Relaxed crystal structures

Cs3VCO8 (Cm), relaxed in PBE:
{"group": "Cm", "cell": {"a": 9.764, "b": 10.241, "c": 6.275, "beta": 123.7}, "sites": [["Cs", "2a", 0, 0, 0], ["Cs", "4b", 0.0288, 0.2824, 0.5358], ["V", "2a", 0.4025, 0, 0.9039], ["C", "2a", 0.722, 0, 0.235], ["O", "2a", 0.3027, 0, 0.5908], ["O", "2a", 0.6352, 0, 0.3329], ["O", "2a", 0.6347, 0, 0.9795], ["O", "2a", 0.878, 0, 0.3648], ["O", "4b", 0.2968, 0.1265, -0.018], ["O", "4b", 0.4248, 0.1883, 0.9653]]}

CsLiWO4 (R3), relaxed in PBE:
{"group": "R3", "cell": {"a": 5.927, "c": 14.875}, "sites": [["Cs", "3a", 0, 0, 0.505], ["Li", "3a", 0, 0, 0.2599], ["W", "3a", 0, 0, 0.0097], ["O", "3a", 0, 0, 0.1301], ["O", "9b", 0.0906, 0.3194, -0.0301]]}

CsB3O5 (Fdd2), relaxed in PBE:
{"group": "Fdd2", "cell": {"a": 9.827, "b": 7.396, "c": 15.103}, "sites": [["Cs", "8a", 0, 0, 0.615], ["B", "8a", 0, 0, 0.034], ["B", "16b", 0.1189, 0.0446, 0.1784], ["O", "8a", 0, 0, 0.2247], ["O", "16b", 0.1221, 0.0372, 0.0883], ["O", "16b", 0.2329, 0.0884, 0.2262]]}

CsBC2O6 (C2), relaxed in PBE:
{"group": "C2", "cell": {"a": 6.058, "b": 5.91, "c": 8.683, "beta": 112.23}, "sites": [["Cs", "2b", 0, 0.195, 0.5], ["B", "2a", 0, -0.0169, 0], ["C", "4c", 0.361, 0.22, 0.1691], ["O", "4c", 0.2123, 0.1296, 0.0295], ["O", "4c", 0.5279, 0.3523, 0.1506], ["O", "4c", 0.3633, 0.1882, 0.3103]]}

CsAl(CO3)2 (C2), relaxed in PBE:
{"group": "C2", "cell": {"a": 7.479, "b": 5.549, "c": 8.675, "beta": 103.36}, "sites": [["Cs", "2b", 0, 0.2, 0.5], ["Al", "2a", 0, 0.0386, 0], ["C", "4c", 0.3235, 0.2586, 0.1869], ["O", "4c", 0.1952, 0.2288, 0.0552], ["O", "4c", 0.4719, 0.3753, 0.1687], ["O", "4c", 0.3105, 0.1888, 0.3197]]}

Cs2TiO3 (Cmcm), relaxed in PBE:
{"group": "Cmcm", "cell": {"a": 12.905, "b": 7.231, "c": 6.216}, "sites": [["Cs", "8g", 0.1545, 0.3045, 0.25], ["Ti", "4c", 0, 0.8481, 0.25], ["O", "4a", 0, 0, 0], ["O", "8g", 0.1143, 0.7102, 0.25]]}

K2TiO3 (Cmc21), relaxed in PBE:
{"group": "Cmc2_1", "cell": {"a": 11.845, "b": 6.982, "c": 5.718}, "sites": [["K", "8b", 0.1603, 0.3318, 0.68], ["Ti", "4a", 0, 0.1513, 0.208], ["O", "8b", 0.1244, 0.2892, 0.1589], ["O", "4a", 0, 0.0756, 0.5257]]}

CsBC2O6 (Cc), relaxed in PBE:
{"group": "Cc", "cell": {"a": 16.704, "b": 4.268, "c": 8.446, "beta": 107.57}, "sites": [["Cs", "4a", 0.25, 0.4637, 0.103], ["B", "4a", -0.0067, 0.0498, 0.0031], ["C", "4a", 0.0735, 0.0928, 0.3059], ["C", "4a", -0.091, 0.5547, -0.0606], ["O", "4a", 0.0074, -0.0009, 0.184], ["O", "4a", 0.069, -0.0391, -0.0415], ["O", "4a", 0.137, 0.2156, 0.2883], ["O", "4a", -0.0219, 0.3893, -0.0378], ["O", "4a", -0.0822, -0.1372, -0.0787], ["O", "4a", -0.1619, 0.4506, -0.0736]]}

CsSiBO4 (P63mc), relaxed in PBE:
{"group": "P6_3mc", "cell": {"a": 5.131, "c": 8.206}, "sites": [["Cs", "2a", 0, 0, 0], ["Si", "2b", "1/3", "2/3", 0.2049], ["B", "2b", "1/3", "2/3", 0.8244], ["O", "2b", "1/3", "2/3", 0.0057], ["O", "6c", 0.492, 0.508, 0.7665]]}
